Relaxed structures from a DFT study of C substituting for Si at the (101) twin boundary in MnP-type NiSi

They can include metastable forms and reference structures, such as a clean host or a free molecule. Learned potentials proposed many of the starting structures, and made any amorphous part.

A periodic cell (CNi112Si111), relaxed in r2SCAN with the first 40 atoms held:
224
Lattice="6.6893 7.5588 0 -6.6893 7.5588 0 0 0 26.6576" pbc="T T T"
Si -4.18 5.128 0.208
Si 2.509 5.129 0.208
Si -0.836 4.463 0.3
Ni -2.244 6.385 0.345
Ni 0.572 6.385 0.345
Ni 4.445 6.385 0.345
Si -0.836 12.023 0.3
Ni 0.572 13.943 0.345
Ni -2.636 4.137 1.7
Ni 0.964 4.137 1.699
Ni -2.636 11.696 1.7
Ni 0.964 11.696 1.699
Si 0.841 1.821 1.822
Ni -4.182 7.773 1.778
Ni 2.507 7.773 1.778
Si -2.514 9.378 1.822
Si 0.841 9.38 1.822
Si 4.175 9.378 1.822
Ni -0.835 7.816 1.908
Ni 5.854 7.816 1.908
Ni -0.835 4.036 24.75
Ni -0.835 11.595 24.75
Si -2.514 5.599 24.836
Si 0.841 5.6 24.835
Si 4.175 5.599 24.836
Si 0.841 13.159 24.835
Ni 2.507 3.994 24.88
Ni 2.507 11.553 24.88
Ni -5.725 7.917 24.958
Ni -2.636 7.916 24.958
Ni 0.964 7.916 24.958
Ni 4.053 7.916 24.958
Ni -2.244 2.605 26.313
Ni 0.572 2.605 26.313
Ni -2.244 10.165 26.313
Ni 0.572 10.164 26.313
Si -0.836 8.243 26.357
Si 5.853 8.243 26.357
Si -4.18 8.908 26.449
Si 2.509 8.908 26.449
Si -2.506 6.303 2.587
Si 0.829 6.302 2.584
Si 4.183 6.306 2.583
Si 0.834 13.861 2.584
Si -0.835 4.369 3.199
Si -0.837 11.929 3.188
Si 2.508 4.406 3.311
Si 2.506 11.963 3.319
Si -4.18 8.859 3.829
Si 2.504 8.866 3.825
Si -0.835 1.307 3.881
Si -0.84 8.858 3.886
Ni -2.505 2.87 4.025
Ni 0.835 2.867 4.024
Ni -2.506 10.422 4.024
Ni 0.825 10.426 4.023
Ni -4.183 6.608 4.139
Ni -0.837 6.573 4.144
Ni 2.504 6.613 4.129
Ni -0.835 14.136 4.135
Ni 4.174 8.224 5.446
Ni -0.827 4.377 5.511
Ni 2.512 4.364 5.535
Ni -5.846 8.218 5.457
Ni -2.514 8.208 5.463
Ni 0.84 8.218 5.456
Ni -0.839 11.925 5.492
Ni 2.499 11.937 5.55
Si -2.506 5.949 5.699
Si 0.844 5.96 5.7
Si 4.182 5.952 5.665
Si 0.826 13.52 5.699
Si -2.508 2.875 6.293
Si 0.844 2.862 6.293
Si -2.507 10.407 6.292
Si 0.82 10.421 6.292
Si -0.837 0.945 7.01
Si -4.188 8.48 7.044
Si -0.831 8.475 7.04
Si 2.506 8.51 7.015
Si 2.519 5.391 7.637
Si -0.853 12.943 7.622
Si -4.208 5.423 7.668
Si -0.815 5.415 7.657
Ni -5.89 6.987 7.833
Ni -2.51 6.982 7.813
Ni 0.865 6.987 7.834
Ni 4.178 6.989 7.762
Ni 2.519 3.128 7.869
Ni -0.829 3.152 7.853
Ni -0.85 10.684 7.865
Ni 2.496 10.715 7.858
Ni 4.182 4.737 9.188
Ni -2.508 4.794 9.18
Ni 0.886 4.797 9.212
Ni 0.782 12.357 9.211
Ni -4.206 8.473 9.309
Ni -0.811 8.472 9.309
Ni 2.525 8.5 9.28
Ni 5.832 8.5 9.28
Si 0.834 2.494 9.434
Si 0.834 10.054 9.434
Si 4.179 10.079 9.439
Si -2.508 10.017 9.481
Si 4.18 6.929 9.972
Si -2.509 6.988 10.08
Si -5.973 7.012 10.158
Si 0.95 7.009 10.159
Si -4.21 5.099 10.72
Si -0.809 5.098 10.721
Si 2.542 5.077 10.824
Si -0.87 12.636 10.825
Ni 0.809 3.543 11.401
Ni -2.512 3.628 11.415
Ni 0.858 11.103 11.401
Si -0.873 2.014 11.468
Si -4.198 9.535 11.522
Si -0.825 9.533 11.522
Si 2.539 9.572 11.469
Ni -2.51 11.118 11.467
Ni -4.198 7.225 11.611
Ni -0.824 7.223 11.612
Ni 2.838 7.249 11.748
Ni 5.52 7.25 11.748
Ni 2.256 4.816 13.023
Ni -4.29 4.952 12.975
Ni -0.73 4.951 12.975
Si -5.946 6.781 13.04
Si 0.926 6.777 13.04
Ni -0.582 12.377 13.024
Si -2.512 6.651 13.098
C 4.179 7.689 13.153
Si -2.511 3.142 13.549
Si -2.51 10.37 13.539
Si 0.826 2.953 13.553
Si 0.845 10.512 13.553
Ni -0.917 1.187 13.659
Ni -4.263 8.704 13.678
Ni -0.755 8.705 13.678
Ni 2.587 8.746 13.659
Ni 4.179 7.332 15.035
Ni -0.842 3.449 15.056
Ni 2.545 3.39 15.064
Si 2.542 5.708 15.12
Si -4.199 5.766 15.142
Si -0.824 5.764 15.143
Ni -0.875 10.95 15.063
Ni 2.511 11.008 15.058
Si -0.875 13.266 15.122
Ni -5.897 7.338 15.203
Ni -2.51 7.332 15.206
Ni 0.875 7.337 15.202
Si -0.841 1.285 15.921
Si -4.192 8.797 15.927
Si -0.825 8.798 15.927
Si 2.512 8.843 15.921
Si -2.509 3.18 16.598
Si 0.848 3.171 16.591
Si -2.509 10.698 16.618
Si 0.821 10.73 16.591
Si 4.18 6.261 17.123
Si -2.509 6.233 17.188
Si 0.861 6.245 17.174
Si 0.809 13.804 17.174
Ni -0.82 4.691 17.364
Ni 2.523 4.683 17.36
Ni 4.181 8.511 17.446
Ni -0.852 12.242 17.36
Ni 2.491 12.251 17.363
Ni 0.82 0.962 17.478
Ni -2.507 8.503 17.482
Ni 0.849 8.52 17.478
Ni -4.194 6.894 18.784
Ni -0.825 6.891 18.788
Ni 2.523 6.899 18.783
Ni 5.836 6.897 18.787
Ni -2.51 3.193 18.856
Ni 0.836 3.185 18.857
Ni -2.51 10.736 18.868
Ni 0.83 10.744 18.857
Si -0.847 1.599 19.023
Si -0.834 9.149 19.026
Si -4.187 9.157 19.012
Si 2.515 9.165 19.01
Si -0.832 4.693 19.631
Si 2.514 4.697 19.625
Si -0.843 12.251 19.63
Si 2.503 12.258 19.627
Si -2.506 6.628 20.352
Si 0.843 6.625 20.357
Si 4.182 6.62 20.365
Si 0.821 14.184 20.356
Si 0.837 2.158 20.974
Si -2.508 9.711 20.977
Si 0.834 9.717 20.974
Si 4.182 9.723 20.97
Ni -4.184 8.127 21.116
Ni 2.512 8.134 21.117
Ni -2.515 4.428 21.2
Ni 0.846 4.423 21.201
Ni -0.833 8.129 21.158
Ni 5.85 8.136 21.158
Ni -2.515 11.977 21.207
Ni 0.837 11.982 21.2
Ni -0.838 2.789 22.518
Ni -0.839 10.345 22.521
Ni -4.181 10.381 22.527
Ni 2.507 10.384 22.524
Ni -5.862 6.639 22.628
Ni -2.505 6.637 22.627
Ni 0.832 6.638 22.629
Ni 4.185 6.638 22.633
Si -4.183 5.077 22.827
Si -0.837 5.076 22.771
Si 2.508 5.075 22.829
Si -0.838 12.633 22.773
Si -4.182 8.175 23.343
Si 2.508 8.178 23.343
Si -0.837 8.141 23.465
Si 5.852 8.144 23.465
Si 0.832 2.521 24.073
Si -2.506 10.08 24.075
Si 0.831 10.079 24.073
Si 4.183 10.082 24.073

A periodic cell (CNi112Si111), relaxed in r2SCAN with the first 40 atoms held:
224
Lattice="6.6893 7.5588 0 -6.6893 7.5588 0 0 0 26.6576" pbc="T T T"
Si -4.18 5.128 0.208
Si 2.509 5.129 0.208
Si -0.836 4.463 0.3
Ni -2.244 6.385 0.345
Ni 0.572 6.385 0.345
Ni 4.445 6.385 0.345
Si -0.836 12.023 0.3
Ni 0.572 13.943 0.345
Ni -2.636 4.137 1.7
Ni 0.964 4.137 1.699
Ni -2.636 11.696 1.7
Ni 0.964 11.696 1.699
Si 0.841 1.821 1.822
Ni -4.182 7.773 1.778
Ni 2.507 7.773 1.778
Si -2.514 9.378 1.822
Si 0.841 9.38 1.822
Si 4.175 9.378 1.822
Ni -0.835 7.816 1.908
Ni 5.854 7.816 1.908
Ni -0.835 4.036 24.75
Ni -0.835 11.595 24.75
Si -2.514 5.599 24.836
Si 0.841 5.6 24.835
Si 4.175 5.599 24.836
Si 0.841 13.159 24.835
Ni 2.507 3.994 24.88
Ni 2.507 11.553 24.88
Ni -5.725 7.917 24.958
Ni -2.636 7.916 24.958
Ni 0.964 7.916 24.958
Ni 4.053 7.916 24.958
Ni -2.244 2.605 26.313
Ni 0.572 2.605 26.313
Ni -2.244 10.165 26.313
Ni 0.572 10.164 26.313
Si -0.836 8.243 26.357
Si 5.853 8.243 26.357
Si -4.18 8.908 26.449
Si 2.509 8.908 26.449
Si -2.506 6.302 2.588
Si 0.831 6.301 2.587
Si 4.182 6.303 2.586
Si 0.832 13.86 2.586
Si -0.836 4.367 3.198
Si -0.837 11.927 3.191
Si 2.51 4.399 3.323
Si 2.505 11.958 3.325
Si -4.183 8.859 3.827
Si 2.507 8.86 3.827
Si -0.836 1.302 3.887
Si -0.838 8.85 3.887
Ni -2.505 2.865 4.032
Ni 0.83 2.866 4.031
Ni -2.502 10.419 4.026
Ni 0.825 10.42 4.026
Ni -4.185 6.605 4.14
Ni -0.836 6.566 4.146
Ni 2.506 6.606 4.139
Ni -0.837 14.134 4.141
Ni -0.833 4.363 5.51
Ni -5.845 8.222 5.461
Ni -2.52 8.198 5.458
Ni 0.844 8.201 5.46
Ni 4.173 8.219 5.456
Ni -0.834 11.924 5.498
Ni 2.517 4.364 5.56
Ni 2.497 11.922 5.562
Si -2.513 5.933 5.692
Si 0.841 5.942 5.707
Si 4.177 5.955 5.686
Si 0.841 13.522 5.704
Si -2.512 2.857 6.306
Si 0.842 2.863 6.311
Si -2.501 10.397 6.286
Si 0.825 10.404 6.292
Si -0.832 0.939 7.029
Si -4.186 8.484 7.038
Si -0.836 8.458 7.024
Si 2.503 8.485 7.032
Si -0.838 5.391 7.649
Si -0.84 12.968 7.575
Si -4.257 5.377 7.718
Si 2.574 5.384 7.711
Ni -2.536 6.962 7.787
Ni 0.854 6.963 7.824
Ni 4.186 6.992 7.8
Ni -0.841 3.133 7.879
Ni 2.549 3.132 7.88
Ni -5.865 6.986 7.855
Ni -0.846 10.675 7.856
Ni 2.484 10.684 7.877
Ni -2.536 4.733 9.188
Ni 0.868 4.77 9.184
Ni -0.826 8.439 9.292
Ni -4.171 8.493 9.308
Ni 2.477 8.495 9.303
Ni 5.861 8.486 9.308
Ni 0.539 12.394 9.345
Si 0.852 2.49 9.44
Si 0.798 10.052 9.433
Ni -2.203 12.348 9.357
Si -2.472 10.045 9.485
Si 4.163 10.044 9.494
Si -2.52 6.921 10.013
Si 4.179 6.996 10.024
Si 0.844 6.948 10.131
Si -5.868 7.021 10.169
Si -4.254 5.045 10.7
Si -0.83 5.015 10.721
Si 2.581 5.026 10.716
C -0.813 12.4 10.888
Ni 0.861 3.54 11.409
Ni 0.733 11.12 11.399
Si -0.842 1.986 11.507
Ni -2.537 3.582 11.528
Si -0.838 9.449 11.485
Si -4.127 9.565 11.501
Si 2.466 9.564 11.51
Ni -2.375 11.162 11.507
Ni -4.05 7.219 11.626
Ni -0.964 7.169 11.623
Ni 2.619 7.223 11.614
Ni 5.72 7.237 11.611
Ni -0.651 12.555 12.803
Ni -0.581 4.953 12.97
Ni 2.27 4.973 12.966
Si -5.87 6.895 13.009
Si 0.836 6.871 13.027
Ni 2.237 12.521 12.953
Si -2.515 6.21 13.115
Si 4.166 6.317 13.113
Si -2.503 10.045 13.502
Si 4.176 10.033 13.52
Si 0.846 3.113 13.614
Si 0.825 10.664 13.596
Ni -0.584 1.203 13.675
Ni -0.587 8.732 13.663
Ni 2.251 8.745 13.665
Ni -4.43 8.76 13.655
Ni -0.951 3.436 15.022
Ni 2.643 3.441 15.018
Ni -0.963 11.017 14.991
Ni 2.613 10.996 15.014
Si -0.84 5.748 15.14
Si -4.185 5.75 15.131
Si 2.52 5.757 15.138
Ni -2.51 7.347 15.1
Ni 4.187 7.368 15.116
Si -0.834 13.317 15.076
Ni -5.852 7.32 15.216
Ni 0.834 7.314 15.227
Si -0.827 1.279 15.913
Si -4.178 8.831 15.896
Si -0.836 8.834 15.895
Si 2.499 8.832 15.905
Si 0.846 3.208 16.517
Si 0.825 10.768 16.511
Si -2.514 3.177 16.627
Si -2.499 10.735 16.631
Si -2.509 6.268 17.149
Si 4.186 6.271 17.149
Si 0.836 6.27 17.204
Si 0.837 13.835 17.195
Ni -0.831 4.703 17.347
Ni 2.509 4.708 17.348
Ni -0.826 12.271 17.338
Ni 2.5 12.267 17.345
Ni -2.504 8.525 17.449
Ni 0.843 0.998 17.455
Ni 4.181 8.526 17.45
Ni 0.828 8.559 17.456
Ni 0.837 3.205 18.824
Ni -4.174 6.918 18.777
Ni -0.844 6.914 18.781
Ni 2.513 6.918 18.777
Ni 5.849 6.915 18.776
Ni 0.832 10.763 18.822
Ni -2.511 3.205 18.86
Ni -2.506 10.766 18.862
Si -0.835 1.617 19.011
Si -4.18 9.183 19.002
Si -0.837 9.174 19.017
Si 2.504 9.182 19
Si -0.834 4.707 19.62
Si 2.507 4.716 19.617
Si -0.832 12.271 19.615
Si 2.505 12.274 19.615
Si -5.856 6.644 20.35
Si -2.506 6.636 20.357
Si 0.832 6.642 20.352
Si 4.185 6.638 20.354
Si 0.836 2.178 20.957
Si -2.506 9.73 20.971
Si 0.836 9.737 20.957
Si 4.183 9.729 20.968
Ni -4.18 8.148 21.109
Ni 2.508 8.147 21.108
Ni 5.855 8.149 21.148
Ni -2.515 4.435 21.195
Ni 0.842 4.439 21.192
Ni -0.834 8.147 21.15
Ni -2.511 11.995 21.193
Ni 0.841 11.997 21.19
Ni -0.836 2.795 22.515
Ni -4.182 10.389 22.521
Ni -0.836 10.354 22.515
Ni 2.506 10.389 22.52
Ni -5.86 6.645 22.625
Ni -2.505 6.644 22.626
Ni 0.83 6.644 22.626
Ni 4.186 6.644 22.625
Si -4.183 5.081 22.826
Si -0.837 5.08 22.771
Si 2.509 5.082 22.826
Si -0.836 12.639 22.771
Si -4.182 8.182 23.339
Si 2.508 8.181 23.339
Si -0.836 8.146 23.46
Si 5.853 8.148 23.459
Si 0.832 2.523 24.071
Si -2.506 10.082 24.072
Si 0.832 10.081 24.072
Si 4.183 10.082 24.071

A periodic cell (CNi112Si111), relaxed in r2SCAN with the first 40 atoms held:
224
Lattice="6.6893 7.5588 0 -6.6893 7.5588 0 0 0 26.6576" pbc="T T T"
Si -4.18 5.128 0.208
Si 2.509 5.129 0.208
Si -0.836 4.463 0.3
Ni -2.244 6.385 0.345
Ni 0.572 6.385 0.345
Ni 4.445 6.385 0.345
Si -0.836 12.023 0.3
Ni 0.572 13.943 0.345
Ni -2.636 4.137 1.7
Ni 0.964 4.137 1.699
Ni -2.636 11.696 1.7
Ni 0.964 11.696 1.699
Si 0.841 1.821 1.822
Ni -4.182 7.773 1.778
Ni 2.507 7.773 1.778
Si -2.514 9.378 1.822
Si 0.841 9.38 1.822
Si 4.175 9.378 1.822
Ni -0.835 7.816 1.908
Ni 5.854 7.816 1.908
Ni -0.835 4.036 24.75
Ni -0.835 11.595 24.75
Si -2.514 5.599 24.836
Si 0.841 5.6 24.835
Si 4.175 5.599 24.836
Si 0.841 13.159 24.835
Ni 2.507 3.994 24.88
Ni 2.507 11.553 24.88
Ni -5.725 7.917 24.958
Ni -2.636 7.916 24.958
Ni 0.964 7.916 24.958
Ni 4.053 7.916 24.958
Ni -2.244 2.605 26.313
Ni 0.572 2.605 26.313
Ni -2.244 10.165 26.313
Ni 0.572 10.164 26.313
Si -0.836 8.243 26.357
Si 5.853 8.243 26.357
Si -4.18 8.908 26.449
Si 2.509 8.908 26.449
Si -2.509 6.303 2.586
Si 0.83 6.304 2.586
Si 4.186 6.304 2.585
Si 0.831 13.861 2.59
Si -0.836 4.37 3.196
Si -0.84 11.928 3.203
Si 2.507 4.407 3.314
Si 2.508 11.964 3.322
Si -4.187 8.857 3.834
Si 2.509 8.868 3.827
Si -0.833 1.301 3.889
Si -0.842 8.865 3.884
Ni -2.5 2.87 4.027
Ni 0.831 2.864 4.033
Ni -2.512 10.426 4.028
Ni 0.827 10.431 4.028
Ni -4.183 6.608 4.144
Ni -0.842 6.578 4.141
Ni 2.51 6.615 4.131
Ni -0.839 14.134 4.149
Ni -0.833 4.369 5.505
Ni 2.508 4.366 5.541
Ni -5.848 8.216 5.479
Ni -2.521 8.216 5.465
Ni 0.841 8.228 5.453
Ni 4.176 8.222 5.46
Ni -0.847 11.941 5.519
Ni 2.514 11.946 5.558
Si -2.497 5.961 5.708
Si 0.837 5.956 5.674
Si 4.172 5.964 5.701
Si 0.831 13.518 5.711
Si -2.498 2.867 6.297
Si 0.836 2.857 6.308
Si -2.521 10.416 6.297
Si 0.827 10.44 6.298
Si -0.837 8.505 7.019
Si 2.506 8.521 7.02
Si -4.175 8.483 7.068
Si 5.841 8.486 7.05
Si 2.503 5.391 7.64
Si -4.169 5.44 7.671
Si -0.817 5.384 7.651
Si -0.877 12.975 7.671
Ni -5.871 6.998 7.84
Ni -2.473 6.991 7.843
Ni 0.838 6.989 7.778
Ni 4.144 6.994 7.831
Ni -0.832 3.133 7.878
Ni 2.51 3.126 7.888
Ni -0.859 10.716 7.861
Ni 2.513 10.726 7.863
Ni 0.887 4.746 9.199
Ni -2.491 4.791 9.219
Ni 4.107 4.776 9.248
Ni 0.828 12.377 9.181
Ni -4.153 8.497 9.343
Ni -0.808 8.492 9.291
Ni 2.479 8.512 9.284
Ni 5.81 8.495 9.327
Si 0.827 10.095 9.422
Si 0.833 2.469 9.485
Si -2.49 10.06 9.496
Si 4.163 10.08 9.47
Si 0.864 6.924 10.006
Si -5.882 7.024 10.143
Si -2.4 6.999 10.144
Si 4.063 6.982 10.106
Si -4.196 5.103 10.732
Si -0.857 12.677 10.717
Si -0.798 5.059 10.758
Si 2.491 5.013 10.998
Ni 0.796 11.155 11.404
Si -0.89 1.98 11.51
Ni -2.546 3.597 11.491
Ni 0.796 3.552 11.463
Si -0.785 9.507 11.468
Si -4.162 9.586 11.523
Si 2.473 9.602 11.467
Ni -2.41 11.136 11.521
Ni -4.104 7.241 11.621
Ni 5.7 7.231 11.643
Ni -0.586 7.181 11.738
Ni 2.359 7.29 11.674
Ni -0.82 4.786 12.984
Si 4.014 6.155 13.018
Si -2.495 6.343 13.045
Si -5.885 6.906 13.025
Ni -0.664 12.546 12.975
Ni 2.251 12.566 12.971
C 0.918 7.383 13.074
Ni 1.612 5.478 13.193
Si -2.467 9.987 13.508
Si 4.184 10.124 13.501
Ni -0.499 8.724 13.642
Ni 2.203 8.793 13.641
Si 0.827 10.75 13.61
Ni -0.611 1.205 13.673
Si 0.831 3.139 13.657
Ni -4.426 8.772 13.67
Ni 2.64 3.408 15.031
Ni 0.869 7.215 15.036
Ni -0.969 10.978 15.006
Ni 2.623 11 15.021
Ni -0.981 3.385 15.06
Si -0.853 5.692 15.101
Si -4.171 5.768 15.135
Ni 4.162 7.304 15.065
Ni -2.473 7.358 15.084
Si 2.57 5.679 15.23
Ni -5.873 7.318 15.225
Si -0.85 13.291 15.15
Si -0.861 1.231 15.916
Si -4.178 8.789 15.913
Si -0.801 8.793 15.878
Si 2.51 8.803 15.878
Si 0.836 3.171 16.521
Si 0.836 10.734 16.512
Si -2.493 10.704 16.638
Si -2.532 3.14 16.652
Si -2.498 6.251 17.13
Si 0.837 6.25 17.146
Si 4.191 6.251 17.165
Si 0.837 13.818 17.196
Ni -0.827 4.687 17.336
Ni 2.502 12.256 17.348
Ni 2.507 4.675 17.36
Ni -2.48 8.5 17.443
Ni 0.845 8.508 17.421
Ni -0.817 12.245 17.353
Ni 0.831 0.979 17.465
Ni 4.162 8.497 17.464
Ni 0.838 3.184 18.828
Ni -4.167 6.903 18.768
Ni -0.823 6.895 18.767
Ni 2.5 6.9 18.778
Ni 5.845 6.903 18.786
Ni 0.834 10.753 18.824
Ni -2.519 3.191 18.873
Ni -2.499 10.747 18.863
Si -0.841 1.605 19.015
Si -4.172 9.164 18.997
Si -0.823 9.154 19.009
Si 2.493 9.164 19
Si -0.828 4.692 19.612
Si 2.505 4.699 19.626
Si -0.832 12.26 19.627
Si 2.507 12.269 19.617
Si -5.852 6.636 20.349
Si -2.495 6.627 20.347
Si 0.833 6.621 20.355
Si 4.176 6.624 20.355
Si 0.839 2.162 20.959
Si -2.505 9.717 20.972
Si 0.835 9.73 20.953
Si 4.183 9.716 20.975
Ni -4.175 8.133 21.107
Ni -0.83 8.137 21.146
Ni 2.505 8.136 21.109
Ni 5.854 8.136 21.149
Ni -2.511 4.425 21.19
Ni 0.84 4.422 21.197
Ni -2.512 11.982 21.198
Ni 0.845 11.991 21.191
Ni -0.835 2.787 22.515
Ni -0.834 10.349 22.513
Ni -4.181 10.383 22.521
Ni 2.505 10.383 22.518
Ni -5.857 6.64 22.624
Ni -2.502 6.639 22.621
Ni 0.829 6.638 22.627
Ni 4.184 6.639 22.627
Si -4.179 5.077 22.824
Si -0.838 5.073 22.77
Si 2.507 5.076 22.826
Si -0.835 12.636 22.77
Si -4.18 8.176 23.338
Si 2.507 8.176 23.34
Si -0.835 8.144 23.459
Si 5.853 8.142 23.46
Si 0.832 2.52 24.071
Si -2.505 10.081 24.071
Si 0.832 10.08 24.072
Si 4.184 10.081 24.071

A periodic cell (CNi112Si111), relaxed in r2SCAN with the first 40 atoms held:
224
Lattice="6.6893 7.5588 0 -6.6893 7.5588 0 0 0 26.6576" pbc="T T T"
Si -4.18 5.128 0.208
Si 2.509 5.129 0.208
Si -0.836 4.463 0.3
Ni -2.244 6.385 0.345
Ni 0.572 6.385 0.345
Ni 4.445 6.385 0.345
Si -0.836 12.023 0.3
Ni 0.572 13.943 0.345
Ni -2.636 4.137 1.7
Ni 0.964 4.137 1.699
Ni -2.636 11.696 1.7
Ni 0.964 11.696 1.699
Si 0.841 1.821 1.822
Ni -4.182 7.773 1.778
Ni 2.507 7.773 1.778
Si -2.514 9.378 1.822
Si 0.841 9.38 1.822
Si 4.175 9.378 1.822
Ni -0.835 7.816 1.908
Ni 5.854 7.816 1.908
Ni -0.835 4.036 24.75
Ni -0.835 11.595 24.75
Si -2.514 5.599 24.836
Si 0.841 5.6 24.835
Si 4.175 5.599 24.836
Si 0.841 13.159 24.835
Ni 2.507 3.994 24.88
Ni 2.507 11.553 24.88
Ni -5.725 7.917 24.958
Ni -2.636 7.916 24.958
Ni 0.964 7.916 24.958
Ni 4.053 7.916 24.958
Ni -2.244 2.605 26.313
Ni 0.572 2.605 26.313
Ni -2.244 10.165 26.313
Ni 0.572 10.164 26.313
Si -0.836 8.243 26.357
Si 5.853 8.243 26.357
Si -4.18 8.908 26.449
Si 2.509 8.908 26.449
Si -2.507 6.304 2.584
Si 0.83 6.303 2.586
Si 4.178 6.304 2.584
Si 0.831 13.862 2.585
Si -0.839 4.371 3.198
Si -0.84 11.928 3.191
Si 2.507 4.406 3.317
Si 2.508 11.963 3.317
Si -4.184 8.865 3.828
Si 2.505 8.866 3.831
Si -0.844 1.306 3.882
Si -0.837 8.865 3.882
Ni -2.507 2.87 4.032
Ni 0.826 2.871 4.026
Ni -2.508 10.428 4.025
Ni 0.827 10.428 4.029
Ni -4.181 6.613 4.132
Ni -0.84 6.578 4.14
Ni 2.505 6.615 4.136
Ni -0.845 14.135 4.136
Ni -5.86 8.225 5.444
Ni -0.838 4.378 5.507
Ni 2.507 4.377 5.546
Ni -2.508 8.223 5.452
Ni 0.837 8.224 5.463
Ni 4.169 8.229 5.467
Ni -0.847 11.929 5.497
Ni 2.507 11.932 5.545
Si -2.506 5.964 5.7
Si 0.832 5.96 5.689
Si 4.176 5.967 5.696
Si 0.826 13.51 5.665
Si -2.507 2.88 6.31
Si 0.827 2.87 6.297
Si -2.509 10.425 6.299
Si 0.818 10.427 6.3
Si -0.846 0.959 7.029
Si -4.181 8.504 7
Si -0.848 8.497 7.04
Si 2.504 8.508 7.042
Si -4.199 5.423 7.641
Si -0.845 12.955 7.625
Si -0.852 5.41 7.652
Si 2.505 5.416 7.66
Ni -5.882 6.994 7.746
Ni -2.518 6.991 7.826
Ni 0.831 6.996 7.795
Ni 4.182 7 7.823
Ni -0.824 3.149 7.883
Ni 2.501 3.152 7.86
Ni -0.854 10.698 7.879
Ni 2.486 10.715 7.875
Ni -2.56 4.826 9.212
Ni 0.817 4.78 9.194
Ni 4.201 4.806 9.189
Ni -4.197 8.503 9.221
Ni 0.833 12.313 9.206
Ni -0.837 0.965 9.306
Ni -0.856 8.49 9.307
Ni 2.52 8.505 9.308
Si 4.169 10.088 9.439
Si -2.555 10.053 9.492
Si 0.819 10.051 9.513
Si 0.897 2.517 9.56
Si -5.833 6.993 9.951
Si 0.832 6.978 10.033
Si 4.215 7.011 10.14
Si -2.626 7.084 10.172
Si -0.887 5.096 10.736
Si 2.522 5.06 10.729
Si -4.214 5.071 10.79
Si -0.829 12.62 10.766
Ni -2.523 3.565 11.422
Ni -2.492 11.176 11.413
Si -0.795 2.072 11.459
Ni 0.81 3.718 11.503
Si -0.92 9.542 11.498
Si 2.495 9.547 11.51
Ni -0.759 7.226 11.622
Ni 2.416 7.226 11.626
Ni 6.066 7.272 11.639
Ni 0.804 11.127 11.569
Ni -4.491 7.234 11.715
Ni -3.898 4.937 13.021
Ni 2.752 4.943 12.972
Ni -1.161 5.004 12.998
Si -2.57 6.911 12.991
Si 4.205 6.891 13.015
Ni -1.107 12.556 13.014
Si 0.82 6.2 13.07
C -5.71 8.067 13.248
Si 0.848 13.61 13.2
Si 0.94 2.571 13.391
Si 0.82 9.945 13.537
Ni -0.928 1.151 13.645
Si -2.464 3.067 13.618
Si -2.52 10.676 13.6
Ni -1.16 8.744 13.663
Ni 2.789 8.729 13.666
Ni -3.897 8.752 13.697
Ni -0.651 3.397 14.998
Ni 2.372 3.41 15.031
Ni 2.411 10.937 15.03
Ni -0.728 10.958 15.028
Si 2.506 5.74 15.126
Ni -5.847 7.296 15.138
Ni 0.827 7.342 15.073
Si -4.156 5.692 15.197
Si -0.805 5.713 15.164
Ni -2.491 7.27 15.235
Ni 4.204 7.301 15.227
Si -0.844 13.26 15.206
Si -0.83 1.257 15.927
Si -4.151 8.8 15.93
Si -0.842 8.801 15.908
Si 2.52 8.791 15.909
Si -2.475 3.179 16.51
Si -2.512 10.739 16.527
Si 0.849 3.13 16.647
Si 0.841 10.703 16.631
Si 0.847 6.259 17.142
Si -2.49 6.238 17.222
Si 4.186 6.248 17.211
Si 0.843 13.787 17.185
Ni 2.515 4.69 17.348
Ni -0.816 4.679 17.354
Ni -0.843 12.229 17.369
Ni 2.531 12.226 17.361
Ni -5.842 8.492 17.467
Ni -2.494 8.527 17.476
Ni 0.841 8.5 17.454
Ni 4.189 8.532 17.465
Ni -2.496 3.183 18.823
Ni -4.176 6.893 18.79
Ni -0.82 6.898 18.789
Ni 2.508 6.902 18.779
Ni 5.861 6.891 18.796
Ni -2.506 10.745 18.833
Ni 0.841 3.186 18.874
Ni 0.841 10.746 18.865
Si -0.83 1.593 19.02
Si -4.174 9.161 19.012
Si -0.829 9.16 19.022
Si 2.515 9.168 19.004
Si -0.829 4.694 19.628
Si 2.514 4.7 19.619
Si -0.838 12.247 19.638
Si 2.522 12.251 19.629
Si -5.85 6.619 20.363
Si -2.495 6.625 20.358
Si 0.841 6.623 20.362
Si 4.184 6.625 20.358
Si 0.841 2.155 20.976
Si -2.504 9.723 20.966
Si 0.84 9.717 20.975
Si 4.189 9.723 20.962
Ni -4.173 8.131 21.115
Ni 2.515 8.137 21.112
Ni -2.503 4.423 21.199
Ni 0.848 4.422 21.202
Ni -0.832 8.137 21.156
Ni 5.857 8.133 21.155
Ni -2.516 11.983 21.2
Ni 0.847 11.98 21.202
Ni -0.834 2.787 22.517
Ni -0.837 10.347 22.518
Ni -4.179 10.381 22.524
Ni 2.513 10.384 22.522
Ni -5.856 6.637 22.63
Ni -2.5 6.639 22.63
Ni 0.834 6.641 22.63
Ni 4.186 6.64 22.63
Si -4.177 5.076 22.827
Si -0.832 5.076 22.772
Si 2.51 5.076 22.829
Si -0.836 12.635 22.771
Si -4.179 8.177 23.343
Si 2.51 8.179 23.341
Si -0.835 8.144 23.464
Si 5.854 8.142 23.463
Si 0.833 2.52 24.073
Si -2.505 10.08 24.074
Si 0.834 10.081 24.072
Si 4.186 10.08 24.072
